Relaxed crystal structures

PdSeO3 (P21/m), relaxed in PBE:
{"group": "P2_1/m", "cell": {"a": 4.068, "b": 6.581, "c": 6.375, "beta": 96.67}, "sites": [["Pd", "2a", 0, 0, 0], ["Se", "2e", 0.4402, 0.25, 0.6882], ["O", "2e", 0.2698, 0.25, 0.9441], ["O", "4f", 0.3106, 0.5415, 0.2709]]}

PdTa2Se6 (C2/m), relaxed in PBE:
{"group": "C2/m", "cell": {"a": 14.316, "b": 3.404, "c": 11.278, "beta": 122.5}, "sites": [["Pd", "2a", 0, 0, 0], ["Ta", "4i", 0.6774, 0, 0.2915], ["Se", "4i", 0.2054, 0, 0.1365], ["Se", "4i", 0.0179, 0, 0.2311], ["Se", "4i", 0.3304, 0, 0.4689]]}

PdTa2S6 (C2/m), relaxed in PBE:
{"group": "C2/m", "cell": {"a": 13.993, "b": 3.291, "c": 10.894, "beta": 123.26}, "sites": [["Pd", "2a", 0, 0, 0], ["Ta", "4i", 0.6798, 0, 0.2955], ["S", "4i", 0.2011, 0, 0.1402], ["S", "4i", 0.0245, 0, 0.2319], ["S", "4i", 0.3267, 0, 0.4687]]}

PdTa2S5 (C2/m), relaxed in PBE:
{"group": "C2/m", "cell": {"a": 12.65, "b": 3.302, "c": 15.739, "beta": 107.87}, "sites": [["Pd", "2a", 0, 0, 0], ["Pd", "2c", 0, 0, 0.5], ["Ta", "4i", 0.5693, 0, 0.1827], ["Ta", "4i", 0.1449, 0, 0.3765], ["S", "4i", 0.3516, 0, 0.4967], ["S", "4i", 0.7426, 0, 0.3097], ["S", "4i", 0.168, 0, 0.1177], ["S", "4i", 0.9216, 0, 0.1176], ["S", "4i", 0.4948, 0, 0.3104]]}

Ta3PdSe (P4/nmm), relaxed in PBE:
{"group": "P4/nmm", "origin": 2, "cell": {"a": 3.361, "c": 16.906}, "sites": [["Pd", "2c", 0.25, 0.25, 0.0469], ["Ta", "2c", 0.75, 0.75, 0.128], ["Ta", "2c", 0.25, 0.25, 0.224], ["Ta", "2c", 0.75, 0.75, 0.3187], ["Se", "2c", 0.25, 0.25, 0.3945]]}

PdTaTe5 (Cmcm), relaxed in PBE:
{"group": "Cmcm", "cell": {"a": 3.75, "b": 14.234, "c": 15.803}, "sites": [["Pd", "4a", 0, 0, 0], ["Ta", "4c", 0, 0.5087, 0.25], ["Te", "4c", 0, 0.1606, 0.25], ["Te", "8f", 0, 0.9037, 0.1507], ["Te", "8f", 0, 0.6018, 0.0844]]}

Ta3PdS (P4/nmm), relaxed in PBE:
{"group": "P4/nmm", "origin": 2, "cell": {"a": 3.319, "c": 16.043}, "sites": [["Pd", "2c", 0.25, 0.25, 0.0502], ["Ta", "2c", 0.75, 0.75, 0.1369], ["Ta", "2c", 0.25, 0.25, 0.2392], ["Ta", "2c", 0.75, 0.75, 0.3433], ["S", "2c", 0.25, 0.25, 0.4087]]}

Ta8PdSe (P4/nmm), relaxed in PBE:
{"group": "P4/nmm", "origin": 2, "cell": {"a": 3.34, "c": 33.291}, "sites": [["Pd", "2c", 0.25, 0.25, 0.024], ["Ta", "2c", 0.75, 0.75, 0.0657], ["Ta", "2c", 0.25, 0.25, 0.1161], ["Ta", "2c", 0.75, 0.75, 0.1647], ["Ta", "2c", 0.25, 0.25, 0.2141], ["Ta", "2c", 0.75, 0.75, 0.2634], ["Ta", "2c", 0.25, 0.25, 0.3137], ["Ta", "2c", 0.75, 0.75, 0.3616], ["Ta", "2c", 0.25, 0.25, 0.4109], ["Se", "2c", 0.75, 0.75, 0.4491]]}

Ta6Os2PdSe (P4/nmm), relaxed in PBE:
{"group": "P4/nmm", "origin": 2, "cell": {"a": 3.254, "c": 33.375}, "sites": [["Pd", "2c", 0.25, 0.25, 0.0246], ["Ta", "2c", 0.75, 0.75, 0.0665], ["Ta", "2c", 0.25, 0.25, 0.1183], ["Os", "2c", 0.75, 0.75, 0.1659], ["Ta", "2c", 0.25, 0.25, 0.2135], ["Ta", "2c", 0.75, 0.75, 0.2634], ["Os", "2c", 0.25, 0.25, 0.311], ["Ta", "2c", 0.75, 0.75, 0.3575], ["Ta", "2c", 0.25, 0.25, 0.408], ["Se", "2c", 0.75, 0.75, 0.4498]]}

Ta5W3PdSe (P4/nmm), relaxed in PBE:
{"group": "P4/nmm", "origin": 2, "cell": {"a": 3.273, "c": 33.32}, "sites": [["Pd", "2c", 0.25, 0.25, 0.0248], ["Ta", "2c", 0.75, 0.75, 0.0673], ["Ta", "2c", 0.25, 0.25, 0.1189], ["W", "2c", 0.75, 0.75, 0.1671], ["W", "2c", 0.25, 0.25, 0.2134], ["Ta", "2c", 0.75, 0.75, 0.2624], ["W", "2c", 0.25, 0.25, 0.311], ["Ta", "2c", 0.75, 0.75, 0.3575], ["Ta", "2c", 0.25, 0.25, 0.4086], ["Se", "2c", 0.75, 0.75, 0.4485]]}

Ta5W3PdS (P4/nmm), relaxed in PBE:
{"group": "P4/nmm", "origin": 2, "cell": {"a": 3.26, "c": 32}, "sites": [["Pd", "2c", 0.25, 0.25, 0.026], ["Ta", "2c", 0.75, 0.75, 0.0705], ["Ta", "2c", 0.25, 0.25, 0.1246], ["W", "2c", 0.75, 0.75, 0.175], ["W", "2c", 0.25, 0.25, 0.2233], ["Ta", "2c", 0.75, 0.75, 0.2746], ["W", "2c", 0.25, 0.25, 0.3254], ["Ta", "2c", 0.75, 0.75, 0.3738], ["Ta", "2c", 0.25, 0.25, 0.4289], ["S", "2c", 0.75, 0.75, 0.4612]]}

PdNb2S5 (C2/m), relaxed in PBE:
{"group": "C2/m", "cell": {"a": 12.565, "b": 3.303, "c": 15.746, "beta": 107.57}, "sites": [["Pd", "2a", 0, 0, 0], ["Pd", "2c", 0, 0, 0.5], ["Nb", "4i", 0.5694, 0, 0.1818], ["Nb", "4i", 0.1449, 0, 0.3757], ["S", "4i", 0.3532, 0, 0.4964], ["S", "4i", 0.7432, 0, 0.3081], ["S", "4i", 0.169, 0, 0.1165], ["S", "4i", 0.9207, 0, 0.1174], ["S", "4i", 0.4944, 0, 0.3097]]}
